Crystal record: AgLiZnTe2 (P3m1)

AgLiZnTe2 was derived from NaLiZnTe2 (P3m1; itself a constructed crystal) by replacing Na by Ag.

How was it computed?
r2SCAN: meta-GGA DFT (our DFT code), gave the structure
HSE06: hybrid DFT (VASP), at the r2SCAN geometry
PBEsol: plane-wave DFT (our DFT code), relaxed for itself

Computing times, on virtual CPUs of a shared AMD EPYC server
Method | k-points | One run
r2SCAN (our DFT code) | 6×6×3 | 25 s on 1 CPU
PBEsol (our DFT code) | 6×6×3 | 13 s on 1 CPU
MVS (VASP) | 6×6×3 | not given
mBJ+SOC (VASP) | 6×6×3 | not given
HSE06 (VASP) | 4×4×2 | not given
CAM-B3LYP (our DFT code) | 4×4×2 | 57 s on 1 CPU
RPA@r2SCAN (VASP) | n/a | not given
One run is the wall time to compute the 5-atom cell from scratch, at fixed geometry with those k-points, plus any analysis of its bands, orbitals and charges, which differs between methods. The RPA's time for a cell covers about twenty starts of its program, on the primitive cell and several k-meshes, which count as one run.

A machine-learned potential finds that this structure, once disturbed, distorts and gains at least 62 meV per atom. Spin-orbit coupling is left out of the properties listed below, though the crystal holds Te.

Where are the atoms?
The crystal is trigonal (P3m1). Its primitive cell in fractional coordinates:
a, b, c = 4.482, 4.482, 7.148 Å; α, β, γ = 90°, 90°, 120°
Li 0.3333 0.6667 0.3173
Ag 0 0 0.0433
Zn 0.6667 0.3333 0.5785
Te 0.3333 0.6667 0.7078
Te 0.6667 0.3333 0.1993

What is known of its stability?
At 0 K, r2SCAN finds no imaginary vibration at the zone centre, though PBEsol finds it unstable against strain. The RPA's numerical error is about 5 meV per atom in a crystal with a clear gap and 15 in one without, or at times three times that, so it doesn't resolve smaller differences. In RPA@r2SCAN (VASP), at the r2SCAN geometry, this crystal's formation energy from the elements is −0.531 eV/atom.

What does the calculation predict?
Property | r2SCAN | HSE06 | PBEsol
Band gap (eV) | 0.87 | 1.30 | 0.36
Formation energy (eV/atom) | −0.509 | n/a | −0.375
Volume per atom (Å³) | 24.86 | n/a | 23.71
Harmonic-mean electron mass (m_e) | 0.102 | n/a | 0.072
Harmonic-mean hole mass (m_e) | 0.34 | n/a | 0.28
Highest TO phonon at Γ (cm⁻¹) | 312 | n/a | 308

In r2SCAN the gap is indirect; the valence edge is mainly Te p; the conduction edge is mainly Zn s and Te s. CAM-B3LYP typically makes a semiconductor's gap 2.5 eV too wide. The hybrid CAM-B3LYP in our DFT code disagrees on the band gap, giving 3.72 eV. MVS in the program VASP disagrees on the band gap, giving 1.71 eV. The cohesive energies that follow leave out zero-point motion and spin-orbit coupling. Auxiliary-field quantum Monte Carlo (AFQMC, in our DFT code with VASP) gives a cohesive energy of 2.58 ± 0.11 eV/atom at the r2SCAN geometry, while PBEsol gives 2.77, r2SCAN gives 2.61, Hartree-Fock gives 1.46 and the RPA on Hartree-Fock's orbitals gives 2.34.